Relaxed crystal structures

CaCu5V2O12 (Pn-3), relaxed in r2SCAN:
{"group": "Pn-3", "origin": 2, "cell": {"a": 7.269}, "sites": [["Ca", "2a", 0.25, 0.25, 0.25], ["Cu", "6d", 0.25, 0.75, 0.75], ["Cu", "4b", 0, 0, 0], ["V", "4c", 0.5, 0.5, 0.5], ["O", "24h", 0.2589, 0.4239, 0.5573]]}

NaCu5V2O12 (Pn-3), relaxed in r2SCAN:
{"group": "Pn-3", "origin": 2, "cell": {"a": 7.235}, "sites": [["Na", "2a", 0.25, 0.25, 0.25], ["Cu", "6d", 0.25, 0.75, 0.75], ["Cu", "4b", 0, 0, 0], ["V", "4c", 0.5, 0.5, 0.5], ["O", "24h", 0.2589, 0.4245, 0.5622]]}

CaCu3Zn2V2O12 (Pn-3), relaxed in r2SCAN:
{"group": "Pn-3", "origin": 2, "cell": {"a": 7.331}, "sites": [["Ca", "2a", 0.25, 0.25, 0.25], ["Cu", "6d", 0.25, 0.75, 0.75], ["Zn", "4b", 0, 0, 0], ["V", "4c", 0.5, 0.5, 0.5], ["O", "24h", 0.2638, 0.4203, 0.5599]]}

CaAg3Zn2V2O12 (Pn-3), relaxed in r2SCAN:
{"group": "Pn-3", "origin": 2, "cell": {"a": 7.519}, "sites": [["Ca", "2a", 0.25, 0.25, 0.25], ["Ag", "6d", 0.25, 0.75, 0.75], ["Zn", "4b", 0, 0, 0], ["V", "4c", 0.5, 0.5, 0.5], ["O", "24h", 0.2637, 0.4311, 0.5477]]}

Cu5HgV2O12 (Pnn2), relaxed in r2SCAN:
{"group": "Pnn2", "cell": {"a": 7.084, "b": 7.332, "c": 7.58}, "sites": [["Cu", "2a", 0, 0, 0], ["Cu", "2a", 0, 0, 0.4911], ["Cu", "2b", 0, 0.5, 0.4933], ["Cu", "4c", 0.2483, 0.2481, 0.7399], ["Hg", "2b", 0, 0.5, 0.9692], ["V", "4c", 0.2464, 0.2602, 0.238], ["O", "4c", 0.0002, 0.8067, 0.8262], ["O", "4c", 0.0104, 0.1913, 0.1785], ["O", "4c", 0.1654, 0.8081, 0.5184], ["O", "4c", 0.1778, 0.4956, 0.6669], ["O", "4c", 0.1786, 0.4827, 0.3096], ["O", "4c", 0.2125, 0.147, 0.4723]]}

Sr2CuVO6 (Fm-3m), relaxed in r2SCAN:
{"group": "Fm-3m", "cell": {"a": 7.681}, "sites": [["Sr", "8c", 0.25, 0.25, 0.25], ["V", "4a", 0, 0, 0], ["Cu", "4b", 0.5, 0.5, 0.5], ["O", "24e", 0.2433, 0, 0]]}

Sr7LaCu4V4O24 (P-43m), relaxed in r2SCAN:
{"group": "P-43m", "cell": {"a": 7.696}, "sites": [["La", "1a", 0, 0, 0], ["Sr", "1b", 0.5, 0.5, 0.5], ["Sr", "3c", 0, 0.5, 0.5], ["Sr", "3d", 0.5, 0, 0], ["V", "4e", 0.2528, 0.2528, 0.2528], ["Cu", "4e", 0.7503, 0.7503, 0.7503], ["O", "12i", 0.2464, 0.2464, 0.0063], ["O", "12i", 0.2495, 0.2495, 0.4918]]}

Cu5CdV2O12 (Pn-3), relaxed in r2SCAN:
{"group": "Pn-3", "origin": 2, "cell": {"a": 7.268}, "sites": [["Cd", "2a", 0.25, 0.25, 0.25], ["Cu", "6d", 0.25, 0.75, 0.75], ["Cu", "4b", 0, 0, 0], ["V", "4c", 0.5, 0.5, 0.5], ["O", "24h", 0.2588, 0.4241, 0.5584]]}

CaCu5V2O12 (P21/m), relaxed in r2SCAN:
{"group": "P2_1/m", "cell": {"a": 10.867, "b": 8.559, "c": 4.949, "beta": 95.06}, "sites": [["Ca", "2e", 0.9111, 0.25, 1.0001], ["Cu", "2e", 0.4099, 0.25, 0.5704], ["Cu", "4f", 0.6178, 0.4386, 0.9784], ["Cu", "4f", 0.1163, 0.4313, 0.5544], ["V", "2e", 0.7039, 0.25, 0.4304], ["V", "2e", 0.2296, 0.25, 0.1347], ["O", "2e", 0.703, 0.25, 0.7829], ["O", "2e", 0.1934, 0.25, 0.7867], ["O", "2e", 0.5578, 0.25, 0.3105], ["O", "2e", 0.0913, 0.25, 0.2879], ["O", "4f", 0.77, 0.0908, 0.267], ["O", "4f", 0.3093, 0.0941, 0.2757], ["O", "4f", 0.959, 0.0654, 0.7073], ["O", "4f", 0.4593, 0.0868, 0.8006]]}

CaCu5V2O12 (P2), relaxed in r2SCAN:
{"group": "P2", "cell": {"a": 7.267, "b": 7.397, "c": 7.335, "beta": 90.23}, "sites": [["Ca", "1a", 0, 0, 0], ["Ca", "1d", 0.5, 0.4457, 0.5], ["Cu", "1a", 0, 0.4591, 0], ["Cu", "1b", 0, 0.4788, 0.5], ["Cu", "1b", 0, 0.9956, 0.5], ["Cu", "1c", 0.5, 0.452, 0], ["Cu", "1c", 0.5, 0.9604, 0], ["Cu", "1d", 0.5, 0.9857, 0.5], ["Cu", "2e", 0.2502, 0.2192, 0.7482], ["Cu", "2e", 0.2515, 0.2238, 0.247], ["V", "2e", 0.2302, 0.7398, 0.2812], ["V", "2e", 0.2661, 0.7068, 0.7782], ["O", "2e", 0.001, 0.8071, 0.3082], ["O", "2e", 0.0049, 0.1619, 0.3075], ["O", "2e", 0.1732, 0.6561, 0.9944], ["O", "2e", 0.1749, 0.2793, 0.0007], ["O", "2e", 0.1972, 0.4958, 0.6707], ["O", "2e", 0.1969, 0.5065, 0.3203], ["O", "2e", 0.3036, 0.9487, 0.8197], ["O", "2e", 0.307, 0.9376, 0.1669], ["O", "2e", 0.326, 0.1641, 0.4915], ["O", "2e", 0.3262, 0.7915, 0.4986], ["O", "2e", 0.4938, 0.6409, 0.8081], ["O", "2e", 0.4983, 0.2857, 0.1929]]}

CaCu5V2O12 (C2), relaxed in r2SCAN:
{"group": "I2", "cell": {"a": 7.295, "b": 7.304, "c": 7.276, "beta": 89.31}, "sites": [["Ca", "2a", 0, 0.0085, 0], ["Cu", "2a", 0, 0.5001, 0], ["Cu", "2b", 0, -0.0003, 0.5], ["Cu", "2b", 0, 0.5059, 0.5], ["V", "4c", 0.2441, 0.271, 0.2574], ["Cu", "4c", 0.2506, 0.2505, 0.7498], ["O", "4c", 0.0105, 0.1712, 0.3104], ["O", "4c", 0.0123, 0.8273, 0.311], ["O", "4c", 0.3058, -0.0005, 0.1726], ["O", "4c", 0.3127, 0, 0.822], ["O", "4c", 0.1737, 0.3032, 0.0188], ["O", "4c", 0.1739, 0.6951, 0.0204]]}
